Relaxed structures from a DFT study of pyridine adsorbed on amorphous Al2O3 with 7.2 OH per nm²

They can include metastable forms and reference structures, such as a clean host or a free molecule. Learned potentials proposed many of the starting structures, and made any amorphous part.

A slab (Al36C5H19NO61), relaxed in r2SCAN+rVV10 with the first 52 atoms held:
122
Lattice="10.3634 0 0 -0.0736 10.699 0 0 0 33" pbc="T T F"
H 0.559 4.656 5
H 9.607 0.713 5.199
H 5.632 10.403 5.731
O 0.467 5.129 5.829
O 9.748 10.666 5.761
H 9.216 6.821 6.071
O 5.081 10.394 6.52
H 5.85 3.325 6.611
H 1.074 0.032 6.696
O 8.667 6.339 6.703
O 9.895 2.857 6.856
O 7.309 9.059 6.923
O 7.394 1.112 7.008
O 5.21 2.731 7.013
O 2.407 3.369 7.13
Al 9.449 4.684 7.081
Al 1.776 5.05 7.104
O 2.843 6.349 7.106
Al 8.641 10.293 7.097
O 1.708 0.529 7.281
Al 1.059 2.227 7.485
Al 5.694 1.061 7.626
O 7.882 4.029 7.639
O 9.609 8.793 7.656
Al 5.698 9.097 7.78
Al 8.473 2.212 7.85
Al 8.071 7.673 7.858
O 3.776 9.044 8.201
Al 3.864 3.176 8.336
O 0.419 4.942 8.326
O 9.387 0.712 8.424
Al 3.141 7.388 8.432
O 4.031 1.361 8.509
O 6.329 7.542 8.528
Al 2.936 10.63 8.5
O 5.972 10.427 8.972
Al 6.879 4.149 9.114
O 0.801 2.328 9.245
O 5.134 4.168 9.174
Al 10.305 8.272 9.16
O 1.593 7.613 9.329
O 9.011 7.104 9.36
O 7.605 2.534 9.503
O 2.728 4.054 9.619
Al 0.226 0.58 9.739
O 4.096 6.629 9.674
Al 0.954 4.024 9.782
O 1.936 10.629 9.955
O 7.274 5.504 10.122
Al 5.875 6.843 10.183
O 9.971 9.604 10.252
Al 4.009 4.947 10.604
Al 5.898 10.122 10.643
Al 8.885 5.941 10.719
O 10.041 4.541 10.951
Al 8.032 1.821 11.085
Al 1.994 7.265 11.079
O 9.753 1.323 11.218
O 6.375 8.446 11.198
O 4.394 10.536 11.499
O 6.887 0.572 11.577
O 2.475 5.644 11.561
O 5.237 5.966 11.611
O 0.273 7.427 11.657
Al 2.558 10.393 11.685
O 4.527 3.552 11.758
Al 10.099 9.126 11.897
O 2.753 8.528 12.056
O 7.69 3.127 12.203
O 2.315 1.428 12.335
O 8.6 5.95 12.53
O 0.893 10.221 12.527
Al 0.412 1.2 12.715
Al 3.506 2.59 12.836
Al 6.038 3.346 12.759
Al 9.58 4.369 12.817
Al 7.069 8.471 12.88
Al 5.355 0.232 13.033
O 8.815 8.65 12.966
Al 2.256 5.34 13.301
Al 5.145 6.118 13.311
O 0.258 2.912 13.367
Al 9.957 7.014 13.428
O 5.097 1.912 13.506
O 0.537 5.486 13.521
H 1.199 3.261 13.655
O 2.614 3.725 13.799
O 6.616 9.977 13.778
O 6.025 4.691 13.901
O 3.498 6.543 13.862
O 6.468 7.149 13.852
Al 2.869 8.315 13.922
O 3.885 9.987 13.91
O 9.446 0.885 13.953
O 1.01 8.032 14.153
O 8.638 4.144 14.404
Al 7.587 5.639 14.401
Al 8.05 10.633 14.624
Al 9.177 2.5 14.842
O 8.95 6.809 14.941
H 3.891 10.091 14.875
H 0.794 8.406 15.014
O 7.613 1.549 15.335
H 8.688 7.655 15.358
H 6.75 1.881 15.585
O 3.1 8.54 15.69
O 8.473 9.433 15.816
H 5.553 7.155 16.017
H 2.848 7.802 16.244
O 10.039 2.513 16.343
N 6.941 5.652 16.34
H 0.482 3.025 16.407
H 8.94 9.736 16.596
C 5.97 6.48 16.756
H 8.322 4.201 16.863
C 7.515 4.827 17.229
C 5.526 6.497 18.067
H 4.745 7.191 18.35
C 7.116 4.783 18.554
C 6.101 5.628 18.982
H 7.605 4.095 19.231
H 5.77 5.615 20.013

A slab (Al36C5H19NO61), relaxed in r2SCAN+rVV10 with the first 52 atoms held:
122
Lattice="10.3634 0 0 -0.0736 10.699 0 0 0 33" pbc="T T F"
H 0.559 4.656 5
H 9.607 0.713 5.199
H 5.632 10.403 5.731
O 0.467 5.129 5.829
O 9.748 10.666 5.761
H 9.216 6.821 6.071
O 5.081 10.394 6.52
H 5.85 3.325 6.611
H 1.074 0.032 6.696
O 8.667 6.339 6.703
O 9.895 2.857 6.856
O 7.309 9.059 6.923
O 7.394 1.112 7.008
O 5.21 2.731 7.013
O 2.407 3.369 7.13
Al 9.449 4.684 7.081
Al 1.776 5.05 7.104
O 2.843 6.349 7.106
Al 8.641 10.293 7.097
O 1.708 0.529 7.281
Al 1.059 2.227 7.485
Al 5.694 1.061 7.626
O 7.882 4.029 7.639
O 9.609 8.793 7.656
Al 5.698 9.097 7.78
Al 8.473 2.212 7.85
Al 8.071 7.673 7.858
O 3.776 9.044 8.201
Al 3.864 3.176 8.336
O 0.419 4.942 8.326
O 9.387 0.712 8.424
Al 3.141 7.388 8.432
O 4.031 1.361 8.509
O 6.329 7.542 8.528
Al 2.936 10.63 8.5
O 5.972 10.427 8.972
Al 6.879 4.149 9.114
O 0.801 2.328 9.245
O 5.134 4.168 9.174
Al 10.305 8.272 9.16
O 1.593 7.613 9.329
O 9.011 7.104 9.36
O 7.605 2.534 9.503
O 2.728 4.054 9.619
Al 0.226 0.58 9.739
O 4.096 6.629 9.674
Al 0.954 4.024 9.782
O 1.936 10.629 9.955
O 7.274 5.504 10.122
Al 5.875 6.843 10.183
O 9.971 9.604 10.252
Al 4.009 4.947 10.604
Al 5.898 10.121 10.643
Al 8.885 5.941 10.719
O 10.041 4.541 10.951
Al 8.032 1.821 11.085
Al 1.995 7.265 11.079
O 9.753 1.323 11.217
O 6.375 8.446 11.201
O 4.395 10.536 11.5
O 6.887 0.572 11.577
O 2.476 5.644 11.562
O 5.237 5.967 11.612
O 0.273 7.427 11.656
Al 2.559 10.392 11.684
O 4.527 3.553 11.758
Al 10.099 9.125 11.897
O 2.754 8.528 12.056
O 7.689 3.127 12.202
O 2.316 1.428 12.334
O 8.601 5.949 12.53
O 0.893 10.221 12.526
Al 0.414 1.201 12.713
Al 3.507 2.589 12.835
Al 6.038 3.346 12.76
Al 9.582 4.369 12.816
Al 7.069 8.472 12.883
Al 5.357 0.232 13.033
O 8.815 8.65 12.966
Al 2.257 5.34 13.301
Al 5.146 6.119 13.312
O 0.26 2.912 13.364
Al 9.957 7.014 13.427
O 5.098 1.912 13.506
O 0.538 5.486 13.521
H 1.202 3.261 13.652
O 2.615 3.725 13.799
O 6.619 9.979 13.78
O 6.025 4.691 13.902
O 3.499 6.544 13.863
O 6.468 7.149 13.856
Al 2.869 8.315 13.922
O 3.89 9.984 13.91
O 9.447 0.886 13.951
O 1.01 8.033 14.151
O 8.64 4.142 14.401
Al 7.588 5.637 14.4
Al 8.055 10.633 14.626
Al 9.184 2.5 14.842
O 8.952 6.808 14.94
H 3.896 10.087 14.876
H 0.788 8.419 15.006
O 7.623 1.549 15.344
H 8.69 7.653 15.358
H 6.766 1.88 15.613
O 3.097 8.544 15.691
O 8.484 9.432 15.814
H 5.493 7.062 16.042
H 2.829 7.814 16.249
O 10.058 2.519 16.336
N 6.966 5.638 16.345
H 0.52 3.002 16.381
H 8.941 9.736 16.6
H 8.435 4.268 16.848
C 5.965 6.421 16.777
C 7.609 4.86 17.23
C 5.561 6.438 18.101
H 4.754 7.094 18.399
C 7.254 4.818 18.567
C 6.21 5.617 19.012
H 7.799 4.168 19.238
H 5.913 5.607 20.054

A slab (Al36C5H19NO61), relaxed in r2SCAN+rVV10 with the first 52 atoms held:
122
Lattice="10.3634 0 0 -0.0736 10.699 0 0 0 33" pbc="T T F"
H 0.559 4.656 5
H 9.607 0.713 5.199
H 5.632 10.403 5.731
O 0.467 5.129 5.829
O 9.748 10.666 5.761
H 9.216 6.821 6.071
O 5.081 10.394 6.52
H 5.85 3.325 6.611
H 1.074 0.032 6.696
O 8.667 6.339 6.703
O 9.895 2.857 6.856
O 7.309 9.059 6.923
O 7.394 1.112 7.008
O 5.21 2.731 7.013
O 2.407 3.369 7.13
Al 9.449 4.684 7.081
Al 1.776 5.05 7.104
O 2.843 6.349 7.106
Al 8.641 10.293 7.097
O 1.708 0.529 7.281
Al 1.059 2.227 7.485
Al 5.694 1.061 7.626
O 7.882 4.029 7.639
O 9.609 8.793 7.656
Al 5.698 9.097 7.78
Al 8.473 2.212 7.85
Al 8.071 7.673 7.858
O 3.776 9.044 8.201
Al 3.864 3.176 8.336
O 0.419 4.942 8.326
O 9.387 0.712 8.424
Al 3.141 7.388 8.432
O 4.031 1.361 8.509
O 6.329 7.542 8.528
Al 2.936 10.63 8.5
O 5.972 10.427 8.972
Al 6.879 4.149 9.114
O 0.801 2.328 9.245
O 5.134 4.168 9.174
Al 10.305 8.272 9.16
O 1.593 7.613 9.329
O 9.011 7.104 9.36
O 7.605 2.534 9.503
O 2.728 4.054 9.619
Al 0.226 0.58 9.739
O 4.096 6.629 9.674
Al 0.954 4.024 9.782
O 1.936 10.629 9.955
O 7.274 5.504 10.122
Al 5.875 6.843 10.183
O 9.971 9.604 10.252
Al 4.009 4.947 10.604
Al 5.897 10.126 10.646
Al 8.885 5.936 10.721
O 10.041 4.537 10.952
Al 8.037 1.817 11.083
Al 1.995 7.264 11.078
O 9.759 1.326 11.21
O 6.377 8.45 11.199
O 4.396 10.534 11.509
O 6.897 0.567 11.578
O 2.476 5.646 11.564
O 5.233 5.974 11.611
O 4.53 3.552 11.745
O 0.272 7.425 11.66
Al 2.558 10.392 11.683
Al 10.096 9.125 11.898
O 2.749 8.53 12.054
O 7.702 3.124 12.202
O 2.314 1.426 12.326
O 8.6 5.933 12.54
O 0.889 10.219 12.534
Al 0.412 1.202 12.706
Al 6.041 3.333 12.747
Al 3.509 2.588 12.823
Al 9.578 4.345 12.82
Al 7.07 8.479 12.879
O 8.817 8.64 12.968
Al 5.351 0.228 13.052
Al 2.259 5.34 13.303
Al 5.156 6.125 13.312
O 0.271 2.901 13.376
Al 9.964 7 13.423
O 5.093 1.912 13.487
O 0.536 5.468 13.52
H 1.213 3.255 13.658
O 2.624 3.725 13.792
O 6.626 9.983 13.795
O 9.402 0.902 13.909
O 6.042 4.689 13.868
O 3.509 6.541 13.869
O 6.478 7.156 13.852
Al 2.871 8.308 13.916
O 3.896 9.97 13.921
O 1.021 8.004 14.153
O 8.645 4.121 14.42
Al 7.598 5.628 14.381
Al 8.064 10.628 14.637
Al 9.208 2.489 14.868
O 8.954 6.797 14.948
H 3.919 10.019 14.892
H 0.93 8.142 15.104
H 8.71 7.667 15.322
O 7.651 1.515 15.447
O 3.035 8.528 15.701
O 8.475 9.433 15.845
H 6.409 3.616 16.115
H 3.23 7.736 16.201
O 10.116 2.412 16.334
N 6.784 5.629 16.263
H 7.409 1.548 16.373
H 9.181 9.675 16.449
H 0.41 3.084 16.511
H 7.012 7.668 16.526
C 6.286 4.484 16.75
C 6.616 6.759 16.963
C 5.62 4.423 17.96
C 5.948 6.78 18.176
H 5.229 3.477 18.311
C 5.444 5.593 18.686
H 5.823 7.719 18.698
H 4.913 5.58 19.63

A slab (Al36C5H19NO61), relaxed in r2SCAN+rVV10 with the first 52 atoms held:
122
Lattice="10.3634 0 0 -0.0736 10.699 0 0 0 33" pbc="T T F"
H 0.559 4.656 5
H 9.607 0.713 5.199
H 5.632 10.403 5.731
O 0.467 5.129 5.829
O 9.748 10.666 5.761
H 9.216 6.821 6.071
O 5.081 10.394 6.52
H 5.85 3.325 6.611
H 1.074 0.032 6.696
O 8.667 6.339 6.703
O 9.895 2.857 6.856
O 7.309 9.059 6.923
O 7.394 1.112 7.008
O 5.21 2.731 7.013
O 2.407 3.369 7.13
Al 9.449 4.684 7.081
Al 1.776 5.05 7.104
O 2.843 6.349 7.106
Al 8.641 10.293 7.097
O 1.708 0.529 7.281
Al 1.059 2.227 7.485
Al 5.694 1.061 7.626
O 7.882 4.029 7.639
O 9.609 8.793 7.656
Al 5.698 9.097 7.78
Al 8.473 2.212 7.85
Al 8.071 7.673 7.858
O 3.776 9.044 8.201
Al 3.864 3.176 8.336
O 0.419 4.942 8.326
O 9.387 0.712 8.424
Al 3.141 7.388 8.432
O 4.031 1.361 8.509
O 6.329 7.542 8.528
Al 2.936 10.63 8.5
O 5.972 10.427 8.972
Al 6.879 4.149 9.114
O 0.801 2.328 9.245
O 5.134 4.168 9.174
Al 10.305 8.272 9.16
O 1.593 7.613 9.329
O 9.011 7.104 9.36
O 7.605 2.534 9.503
O 2.728 4.054 9.619
Al 0.226 0.58 9.739
O 4.096 6.629 9.674
Al 0.954 4.024 9.782
O 1.936 10.629 9.955
O 7.274 5.504 10.122
Al 5.875 6.843 10.183
O 9.971 9.604 10.252
Al 4.009 4.947 10.604
Al 5.89 10.124 10.646
Al 8.892 5.932 10.699
O 10.052 4.549 10.947
Al 8.021 1.816 11.085
Al 1.989 7.27 11.083
O 9.745 1.319 11.218
O 6.372 8.446 11.192
O 4.39 10.521 11.516
O 6.9 0.552 11.571
O 2.475 5.651 11.564
O 5.235 5.969 11.619
O 0.269 7.422 11.665
Al 2.549 10.394 11.688
O 4.523 3.563 11.756
Al 10.089 9.124 11.897
O 2.736 8.532 12.07
O 7.648 3.125 12.181
O 2.317 1.417 12.333
O 8.609 5.921 12.511
O 0.876 10.221 12.533
Al 0.398 1.201 12.724
Al 3.498 2.589 12.821
Al 6.019 3.326 12.771
Al 9.663 4.348 12.807
Al 7.061 8.503 12.873
O 8.812 8.609 12.958
Al 5.33 0.222 13.063
O 0.314 2.921 13.292
Al 2.263 5.353 13.304
Al 5.127 6.134 13.321
O 5.075 1.908 13.48
O 0.543 5.505 13.534
Al 9.956 7.034 13.455
H 1.226 3.248 13.639
O 2.657 3.751 13.794
O 6.486 7.139 13.807
O 6.613 9.985 13.783
O 6.042 4.707 13.916
O 3.493 6.561 13.877
Al 2.844 8.326 13.938
O 3.872 9.977 13.945
O 9.433 0.922 13.973
Al 7.64 5.626 14.092
O 0.98 8.04 14.175
O 8.649 4.134 14.352
Al 8.024 10.674 14.666
Al 9.089 2.497 14.905
O 8.853 6.739 14.944
H 3.892 10.069 14.913
H 0.86 8.286 15.101
H 8.561 7.59 15.334
O 7.576 1.552 15.365
O 2.991 8.521 15.717
O 8.443 9.408 15.79
H 4.736 3.537 15.903
H 6.766 1.733 15.951
H 3.107 7.714 16.219
O 10.151 2.55 16.269
H 2.308 3.133 16.311
C 4.393 2.629 16.388
C 3.044 2.407 16.621
H 8.94 9.649 16.573
N 5.335 1.734 16.697
H 10.234 3.394 16.713
C 2.655 1.205 17.196
C 4.957 0.58 17.258
H 1.6 1.011 17.351
C 3.632 0.275 17.53
H 5.678 10.57 17.473
H 3.3 10.013 17.951
